Relaxed structures from a DFT study of these cases:
- Fe (Im-3m)
- pseudomorphic Fe on Au(100)

They can include metastable forms and reference structures, such as a clean host or a free molecule. Learned potentials proposed many of the starting structures, and made any amorphous part.

Whole layers (Au9Fe, net moment 3.2 μB), relaxed in r2SCAN+rVV10 with the first 2 atoms held:
10
Lattice="2.8996 0 0 0 2.8996 0 0 0 38.4" pbc="T T F"
Au 0 0 2
Au 1.45 1.45 4.05
Au 0 0 6.101
Au 1.45 1.45 8.155
Au 0 0 10.21
Au 1.45 1.45 12.265
Au 0 0 14.318
Au 1.45 1.45 16.373
Au 0 0 18.476
Fe 1.45 1.45 20.207

Whole layers (Au9Fe, net moment 3.1 μB), relaxed in PBEsol with the first 2 atoms held:
10
Lattice="2.8872 0 0 0 2.8872 0 0 0 38.236" pbc="T T F"
Au 0 0 1.991
Au 1.444 1.444 4.033
Au 0 0 6.071
Au 1.444 1.444 8.115
Au 0 0 10.158
Au 1.444 1.444 12.204
Au 0 0 14.246
Au 1.444 1.444 16.294
Au 0 0 18.375
Fe 1.444 1.444 20.047

Whole layers (Au9Fe, net moment 3.1 μB), relaxed in rev-vdW-DF2 with the first 2 atoms held:
10
Lattice="2.9225 0 0 0 2.9225 0 0 0 38.7026" pbc="T T F"
Au 0 0 2.016
Au 1.461 1.461 4.082
Au 0 0 6.147
Au 1.461 1.461 8.218
Au 0 0 10.287
Au 1.461 1.461 12.358
Au 0 0 14.427
Au 1.461 1.461 16.5
Au 0 0 18.614
Fe 1.461 1.461 20.304

Whole layers (Au9Fe, net moment 3.1 μB), relaxed in RPBE with the first 2 atoms held:
10
Lattice="2.9686 0 0 0 2.9686 0 0 0 39.3132" pbc="T T F"
Au 0 0 2.048
Au 1.484 1.484 4.147
Au 0 0 6.243
Au 1.484 1.484 8.347
Au 0 0 10.449
Au 1.484 1.484 12.554
Au 0 0 14.655
Au 1.484 1.484 16.76
Au 0 0 18.912
Fe 1.484 1.484 20.625

Whole layers (Au9Fe2, net moment 6 μB), relaxed in r2SCAN+rVV10 with the first 2 atoms held:
11
Lattice="2.8996 0 0 0 2.8996 0 0 0 38.4" pbc="T T F"
Au 0 0 2
Au 1.45 1.45 4.05
Au 0 0 6.1
Au 1.45 1.45 8.152
Au 0 0 10.204
Au 1.45 1.45 12.257
Au 0 0 14.307
Au 1.45 1.45 16.364
Au 0 0 18.44
Fe 1.45 1.45 20.213
Fe 0 0 21.499

Whole layers (Au9Fe2, net moment 5.5 μB), relaxed in PBEsol with the first 2 atoms held:
11
Lattice="2.8872 0 0 0 2.8872 0 0 0 38.236" pbc="T T F"
Au 0 0 1.991
Au 1.444 1.444 4.033
Au 0 0 6.072
Au 1.444 1.444 8.115
Au 0 0 10.159
Au 1.444 1.444 12.204
Au 0 0 14.246
Au 1.444 1.444 16.294
Au 0 0 18.355
Fe 1.444 1.444 20.119
Fe 0 0 21.331

Whole layers (Au9Fe2, net moment 5.6 μB), relaxed in rev-vdW-DF2 with the first 2 atoms held:
11
Lattice="2.9225 0 0 0 2.9225 0 0 0 38.7026" pbc="T T F"
Au 0 0 2.016
Au 1.461 1.461 4.082
Au 0 0 6.148
Au 1.461 1.461 8.219
Au 0 0 10.29
Au 1.461 1.461 12.361
Au 0 0 14.43
Au 1.461 1.461 16.505
Au 0 0 18.595
Fe 1.461 1.461 20.377
Fe 0 0 21.6

Whole layers (Au9Fe2, net moment 5.8 μB), relaxed in RPBE with the first 2 atoms held:
11
Lattice="2.9686 0 0 0 2.9686 0 0 0 39.3132" pbc="T T F"
Au 0 0 2.048
Au 1.484 1.484 4.147
Au 0 0 6.245
Au 1.484 1.484 8.349
Au 0 0 10.453
Au 1.484 1.484 12.557
Au 0 0 14.658
Au 1.484 1.484 16.767
Au 0 0 18.892
Fe 1.484 1.484 20.7
Fe 0 0 21.956

Whole layers (Au9Fe3, net moment 8.9 μB), relaxed in r2SCAN+rVV10 with the first 2 atoms held:
12
Lattice="2.8996 0 0 0 2.8996 0 0 0 38.4" pbc="T T F"
Au 0 0 2
Au 1.45 1.45 4.05
Au 2.899 2.899 6.101
Au 1.449 1.449 8.156
Au 2.899 2.899 10.21
Au 1.448 1.448 12.267
Au 2.897 2.897 14.318
Au 1.447 1.447 16.378
Au 2.896 2.896 18.457
Fe 1.446 1.446 20.186
Fe 2.896 2.896 21.566
Fe 1.446 1.446 22.877

Whole layers (Au9Fe3, net moment 8.2 μB), relaxed in PBEsol with the first 2 atoms held:
12
Lattice="2.8872 0 0 0 2.8872 0 0 0 38.236" pbc="T T F"
Au 0 0 1.991
Au 1.444 1.444 4.033
Au 0 0 6.072
Au 1.444 1.444 8.116
Au 0 0 10.16
Au 1.444 1.444 12.205
Au 0 0 14.248
Au 1.444 1.444 16.298
Au 0 0 18.362
Fe 1.444 1.444 20.076
Fe 0 0 21.42
Fe 1.444 1.444 22.7

Whole layers (Au9Fe3, net moment 8.3 μB), relaxed in rev-vdW-DF2 with the first 2 atoms held:
12
Lattice="2.9225 0 0 0 2.9225 0 0 0 38.7026" pbc="T T F"
Au 0 0 2.016
Au 1.461 1.461 4.082
Au 0 0 6.147
Au 1.461 1.461 8.217
Au 0 0 10.287
Au 1.461 1.461 12.358
Au 0 0 14.426
Au 1.461 1.461 16.502
Au 0 0 18.593
Fe 1.461 1.461 20.321
Fe 0 0 21.669
Fe 1.461 1.461 22.956

Whole layers (Au9Fe3, net moment 8.5 μB), relaxed in RPBE with the first 2 atoms held:
12
Lattice="2.9686 0 0 0 2.9686 0 0 0 39.3132" pbc="T T F"
Au 0 0 2.048
Au 1.484 1.484 4.147
Au 0 0 6.244
Au 1.484 1.484 8.348
Au 2.968 2.968 10.451
Au 1.484 1.484 12.555
Au 2.968 2.968 14.656
Au 1.484 1.484 16.766
Au 2.968 2.968 18.894
Fe 1.484 1.484 20.647
Fe 0 0 22.027
Fe 1.484 1.484 23.334

Whole layers (Au9Fe, net moment 3.3 μB), relaxed in r2SCAN+rVV10 with the first 2 atoms held:
10
Lattice="2.8996 0 0 0 2.8996 0 0 0 38.4" pbc="T T F"
Au 0 0 2
Au 1.45 1.45 4.05
Au 0 0 6.1
Au 1.45 1.45 8.154
Au 0 0 10.207
Au 1.45 1.45 12.261
Au 0 0 14.314
Au 1.45 1.45 16.412
Fe 0 0 18.201
Au 1.45 1.45 19.951

Whole layers (Au9Fe, net moment 3 μB), relaxed in PBEsol with the first 2 atoms held:
10
Lattice="2.8872 0 0 0 2.8872 0 0 0 38.236" pbc="T T F"
Au 0 0 1.991
Au 1.444 1.444 4.033
Au 0 0 6.071
Au 1.444 1.444 8.114
Au 0 0 10.156
Au 1.444 1.444 12.2
Au 0 0 14.244
Au 1.444 1.444 16.318
Fe 0 0 18.071
Au 1.444 1.444 19.776

Whole layers (Au9Fe, net moment 3.1 μB), relaxed in rev-vdW-DF2 with the first 2 atoms held:
10
Lattice="2.9225 0 0 0 2.9225 0 0 0 38.7026" pbc="T T F"
Au 0 0 2.016
Au 1.461 1.461 4.082
Au 0 0 6.146
Au 1.461 1.461 8.216
Au 0 0 10.286
Au 1.461 1.461 12.355
Au 0 0 14.426
Au 1.461 1.461 16.53
Fe 0 0 18.297
Au 1.461 1.461 20.023

Whole layers (Au9Fe, net moment 3.2 μB), relaxed in RPBE with the first 2 atoms held:
10
Lattice="2.9686 0 0 0 2.9686 0 0 0 39.3132" pbc="T T F"
Au 0 0 2.048
Au 1.484 1.484 4.147
Au 0 0 6.247
Au 1.484 1.484 8.353
Au 0 0 10.458
Au 1.484 1.484 12.563
Au 0 0 14.667
Au 1.484 1.484 16.814
Fe 0 0 18.618
Au 1.484 1.484 20.384
